Relaxed surfaces of Ti2SiC (P63/mmc)

Miller indices refer to the conventional cell with roughly a = 3.0 Å, c = 12.8 Å. A slab's termination, or an adsorbate's site, needn't be the most stable one. Unless it was free, the lattice is the bulk crystal's, which may come from another functional.

A (10-14) slab (24 C, 24 Si and 48 Ti atoms), relaxed in r2SCAN:
96
Lattice="6.0915 0 0 0 16.5916 0 0 0 26.2355" pbc="T T F"
Si 1.219 5.937 7.445
Si 4.717 5.923 7.449
Ti 2.981 3.62 7.571
Ti 6.023 3.619 7.667
Ti 1.472 8.533 7.916
Ti 4.526 8.518 7.925
C 2.989 9.938 7.901
C 6.057 9.936 7.895
C 2.987 1.732 8.086
C 6.029 1.678 8.146
Ti 4.504 11.322 8.161
Ti 1.492 11.381 8.191
Si 3.245 13.658 8.347
Ti 3 16.313 8.613
Ti 6.006 16.279 8.638
Si 5.924 13.349 8.756
Ti 1.468 1.951 9.489
Ti 4.497 1.961 9.5
Si 1.562 4.533 9.503
Si 4.399 4.532 9.509
Ti 2.988 6.702 9.855
Ti 6.035 6.664 9.871
C 1.466 8.179 9.965
C 4.521 8.179 9.969
C 1.457 16.473 9.972
C 4.507 16.497 10.01
Ti 6.042 9.631 10.101
Ti 2.996 9.655 10.097
Ti 1.471 14.425 10.555
Ti 4.503 14.461 10.628
Si 4.553 11.746 10.77
Si 1.45 11.76 10.753
Ti 2.98 0.201 11.449
Ti 6.037 0.202 11.455
Si 2.977 2.867 11.538
Si 6.044 2.851 11.552
Ti 1.471 5.025 12.038
Ti 4.505 5.019 12.035
C 2.989 6.491 12.004
C 6.034 6.476 12.006
Ti 1.468 7.949 12.041
Ti 4.512 7.946 12.045
C 2.981 14.774 12.033
C 6.039 14.778 12.033
Si 2.992 10.098 12.723
Ti 2.989 12.782 12.688
Ti 6.035 12.795 12.708
Si 6.028 10.065 12.757
Si 1.471 1.286 13.409
Si 4.507 1.253 13.443
Ti 1.464 15.148 13.458
Ti 4.51 15.16 13.478
Ti 2.987 3.406 14.121
Ti 6.031 3.403 14.125
Ti 2.994 6.333 14.131
Ti 6.028 6.326 14.128
C 1.46 13.165 14.133
C 4.518 13.169 14.133
C 1.465 4.876 14.161
C 4.51 4.86 14.162
Si 1.455 8.501 14.614
Si 4.522 8.484 14.629
Ti 1.462 11.15 14.711
Ti 4.519 11.15 14.717
Si 2.947 16.197 15.396
Si 6.049 16.183 15.413
Ti 2.996 13.482 15.538
Ti 6.028 13.518 15.611
Ti 1.457 1.72 16.065
Ti 4.503 1.696 16.07
C 2.979 3.173 16.197
C 6.033 3.172 16.201
C 2.992 11.446 16.157
C 6.042 11.469 16.194
Ti 4.511 4.649 16.311
Ti 1.464 4.688 16.295
Si 3.1 6.819 16.657
Si 5.937 6.819 16.663
Ti 3.002 9.39 16.667
Ti 6.031 9.401 16.677
Si 1.575 14.593 17.41
Ti 1.493 11.664 17.528
Ti 4.499 11.629 17.553
Si 4.255 14.285 17.819
Ti 2.995 0.03 18.005
C 1.47 9.673 18.02
Ti 6.008 16.562 17.975
C 4.512 9.619 18.08
Ti 2.973 2.833 18.241
C 1.443 1.415 18.271
C 4.51 1.413 18.266
Ti 6.027 2.818 18.25
Ti 1.476 7.732 18.499
Ti 4.518 7.731 18.595
Si 0.188 5.415 18.721
Si 2.782 5.428 18.717

A (10-17) slab (28 C, 28 Si and 56 Ti atoms), relaxed in r2SCAN:
112
Lattice="6.0915 0 0 1.5229 22.4694 0 0 0 25.2946" pbc="T T F"
Ti 3.033 22.108 7.55
C 1.413 1.664 7.651
Ti 1.547 10.396 7.703
Ti 4.589 10.379 7.707
Ti 1.039 3.648 7.809
Si 2.208 5.937 7.994
Si 4.78 5.882 8.038
C 3.037 11.737 8.062
C 6.114 11.722 8.091
Si 4.481 17.325 8.177
Ti 1.506 13.111 8.668
Ti 4.572 12.949 8.788
Si 1.654 16.128 8.81
C 4.524 21.903 8.844
Ti 1.568 19.717 8.932
Ti 4.515 19.756 8.941
C 1.543 21.773 8.85
Si 5.485 15.334 9.032
Ti 2.964 1.55 9.053
Ti 6.137 8.015 9.095
Ti 3.118 8.052 9.122
Ti 6.12 1.367 9.169
Si 5.178 3.712 9.493
Si 2.828 4.079 9.535
C 1.558 9.451 9.521
C 4.62 9.453 9.534
Si 3.091 14.632 9.978
Ti 3.074 10.821 10.107
Ti 6.133 10.839 10.089
C 6.09 19.628 10.292
Ti 6.07 21.743 10.254
Ti 6.077 17.528 10.414
C 3.028 19.609 10.363
Ti 3.054 21.722 10.426
Ti 3.048 17.486 10.464
Ti 1.522 5.912 10.702
Ti 4.524 5.89 10.701
C 3.044 7.293 11.105
C 6.097 7.275 11.056
Si 1.599 1.733 11.238
Si 4.525 1.75 11.177
Si 1.57 12.753 11.26
Si 4.593 12.621 11.38
Ti 1.528 8.692 11.496
Ti 4.595 8.674 11.496
Ti 1.506 19.589 11.821
Ti 4.558 19.568 11.834
Ti 1.535 15.338 11.91
Ti 4.574 15.326 11.94
C 1.514 17.467 11.911
C 4.565 17.461 11.91
Ti 3.045 3.723 12.215
Ti 6.077 3.686 12.154
Si 7.559 22.253 12.478
C 1.523 5.13 12.647
C 4.569 5.13 12.647
Si 4.597 22.14 12.562
Si 6.063 10.589 12.732
Si 3.101 10.475 12.816
Ti 6.093 6.536 13.08
Ti 3.06 6.574 13.14
C 3.054 15.262 13.383
C 6.095 15.268 13.384
Ti 3.034 17.391 13.384
Ti 6.086 17.403 13.355
Ti 3.063 13.139 13.473
Ti 6.102 13.16 13.461
Ti 1.518 1.567 13.799
Ti 4.542 1.585 13.799
Si 6.067 20.108 13.915
Si 2.998 19.975 14.034
Si 1.446 8.526 14.056
Si 4.612 8.51 14.117
C 3.04 2.984 14.239
C 6.093 2.966 14.189
Ti 1.524 4.347 14.593
Ti 4.613 4.369 14.593
Ti 1.52 15.243 14.831
Ti 1.514 11.007 14.868
C 1.54 13.119 14.931
Ti 4.583 15.2 14.88
Ti 4.59 10.986 15.041
C 4.57 13.101 15.002
Ti 1.495 21.908 15.188
Ti 4.527 21.889 15.206
Si 1.478 18.097 15.317
C 1.487 0.808 15.773
C 4.517 0.806 15.76
Si 6.309 6.181 15.76
Si 3.959 6.547 15.801
Ti 3.017 8.892 16.126
Ti 3 2.244 16.2
Ti 6.02 2.207 16.173
Ti 6.174 8.709 16.242
Si 5.175 17.395 16.263
C 3.026 10.955 16.444
Ti 3.001 13.011 16.363
Ti 6.145 12.973 16.353
C 6.136 10.826 16.451
Si 2.915 16.601 16.485
Ti 6.089 19.779 16.507
Ti 3.062 19.618 16.627
Si 6.179 15.404 17.118
C 1.531 20.992 17.232
C 4.546 21.006 17.204
Si 0.838 4.322 17.301
Si 4.357 4.377 17.257
Ti 2.006 6.611 17.486
C 1.633 8.595 17.644
Ti 3.022 22.333 17.591
Ti 6.072 22.35 17.588
Ti 1.536 10.621 17.745

A (10-15) slab (24 C, 24 Si and 48 Ti atoms), relaxed in r2SCAN:
96
Lattice="6.0915 0 0 1.5229 18.382 0 0 0 25.7244" pbc="T T F"
Si 1.338 4.368 7.638
Si 4.799 4.399 7.649
Ti 3.069 10.28 8.106
Ti 6.118 10.338 8.23
Si 1.35 12.599 8.244
Si 4.838 12.614 8.217
C 3.058 8.349 8.407
Ti 3.142 2.612 8.459
C 6.107 8.414 8.486
Ti 6.064 2.441 8.592
Ti 3.059 6.246 8.62
C 4.534 0.998 8.662
Ti 6.118 6.358 8.67
Ti 1.508 15.103 8.914
Ti 4.53 15.097 8.913
C 3.015 16.513 8.973
C 6.061 16.447 9.054
Ti 4.594 17.919 9.342
Ti 7.528 17.918 9.404
Ti 1.56 8.438 9.824
Ti 4.567 8.438 9.823
C 1.547 6.353 10.099
C 4.579 6.362 10.092
Si 1.679 10.99 10.159
Si 4.437 10.998 10.155
Si 1.596 1.539 10.315
Si 4.51 1.496 10.48
Ti 1.546 4.243 10.468
Ti 4.572 4.263 10.46
Ti 3.037 13.126 10.718
Ti 6.088 13.071 10.711
C 1.502 14.582 10.938
C 4.561 14.578 10.937
Ti 3.03 16.022 11.145
Ti 6.069 16.015 11.173
Ti 3.062 6.507 11.559
Ti 6.106 6.501 11.575
C 3.048 4.464 11.94
C 6.105 4.453 11.918
Si 3.067 9.172 11.935
Si 6.103 9.119 11.982
Si 1.507 18.041 12.102
Si 4.538 18.083 12.056
Ti 3.026 2.402 12.342
Ti 6.108 2.379 12.292
Ti 1.537 11.255 12.73
Ti 4.567 11.257 12.73
C 3.045 12.723 12.874
C 6.092 12.687 12.85
Ti 1.509 14.154 12.994
Ti 4.57 14.153 12.994
Ti 1.507 4.648 13.433
Ti 4.588 4.626 13.382
Si 1.539 7.368 13.622
Si 4.599 7.326 13.668
Si 3.035 16.29 13.742
C 1.509 2.574 13.807
C 4.566 2.563 13.784
Si 6.071 16.237 13.789
Ti 1.508 0.527 14.149
Ti 4.552 0.52 14.165
Ti 3.068 9.394 14.551
Ti 6.107 9.387 14.579
C 1.543 10.828 14.786
C 4.576 10.831 14.787
Ti 3.049 12.338 15.013
Ti 6.101 12.283 15.007
Si 3.104 5.531 15.244
Ti 3.043 2.765 15.264
Ti 6.069 2.784 15.256
Si 6.019 5.489 15.409
C 3.035 0.665 15.632
C 6.067 0.674 15.625
Si 1.367 14.419 15.565
Si 4.701 14.412 15.57
Ti 1.486 16.971 15.901
Ti 4.571 16.971 15.902
Ti 1.61 7.491 16.321
Ti 4.543 7.49 16.382
C 3.077 8.963 16.671
C 6.122 8.896 16.752
Ti 1.538 10.306 16.81
Ti 4.607 10.312 16.812
Ti 1.496 0.669 17.054
Ti 4.556 0.781 17.104
Ti 1.551 4.586 17.133
C 3.081 6.029 17.063
C 3.031 16.995 17.239
Ti 4.472 4.415 17.265
C 6.079 17.06 17.317
Si 1.696 12.811 17.48
Si 4.299 12.795 17.507
Ti 3.019 15.071 17.495
Ti 6.069 15.129 17.618
Si 2.816 2.628 18.076
Si 6.277 2.659 18.086

A (10-13) slab (20 C, 20 Si and 40 Ti atoms), relaxed in r2SCAN:
80
Lattice="6.0915 0 0 1.5229 15.0525 0 0 0 25.919" pbc="T T F"
C 6.174 5.321 7.514
Ti 3.073 3.618 8.272
Ti 6.169 3.553 8.279
Si 2.785 1.048 8.378
Si 0.875 8.606 8.353
C 4.49 12.339 8.385
C 1.425 12.353 8.383
Ti 2.989 13.736 8.425
Si 3.253 8.331 8.478
Ti 5.995 13.809 8.467
Ti 1.545 6.071 8.649
Ti 2.94 10.918 8.622
Ti 6.031 10.964 8.598
Ti 4.687 6.027 8.664
Si 6.145 0.732 8.899
C 4.602 4.074 9.54
C 1.568 4.111 9.579
Ti 4.559 2.117 10.44
Ti 1.537 2.152 10.501
Si 6.084 7.261 10.509
Ti 1.486 12.363 10.608
Ti 4.53 12.371 10.593
Si 3.296 7.158 10.655
C 3.015 10.917 10.71
C 6.065 10.906 10.695
Ti 1.538 9.427 10.822
Ti 4.55 9.439 10.822
Si 3.031 14.559 10.911
Si 6.061 14.559 10.931
Ti 3.081 4.599 10.956
Ti 6.117 4.588 10.971
C 3.058 2.668 11.831
C 6.094 2.669 11.827
Ti 3.041 0.754 12.729
Ti 6.085 0.759 12.719
Si 1.512 5.834 12.811
Si 4.595 5.837 12.812
Ti 3.034 10.967 12.823
Ti 6.077 10.968 12.802
C 1.523 9.506 12.96
C 4.569 9.506 12.96
Ti 3.06 8.044 13.117
Ti 6.103 8.045 13.096
Si 1.534 13.178 13.108
Si 4.542 13.174 13.107
Ti 1.529 3.201 13.2
Ti 4.574 3.206 13.19
C 1.52 1.29 14.092
C 4.557 1.292 14.088
Ti 3.02 14.424 14.948
Si 3.076 4.453 14.988
Si 6.106 4.453 15.008
Ti 6.057 14.413 14.963
Ti 1.507 9.585 15.097
Ti 4.587 9.573 15.097
C 3.072 8.106 15.224
C 6.123 8.095 15.209
Ti 1.56 6.649 15.311
Ti 4.607 6.641 15.326
Si 5.842 11.854 15.264
Ti 6.077 1.807 15.418
Si 3.054 11.751 15.41
Ti 3.055 1.842 15.479
C 7.569 14.901 16.34
C 4.535 14.938 16.379
Si 1.469 3.228 17.02
Ti 3.106 8.048 17.321
Ti 6.197 8.094 17.297
Ti 1.5 12.941 17.27
Ti 4.45 12.985 17.255
Si 5.885 10.681 17.441
Si 4.829 2.912 17.541
Ti 3.143 5.203 17.452
Ti 6.148 5.276 17.494
C 1.621 6.659 17.536
C 4.648 6.673 17.534
Ti 4.542 0.341 17.647
Ti 1.445 0.407 17.64
Si 2.171 10.406 17.566
C 2.963 13.691 18.405
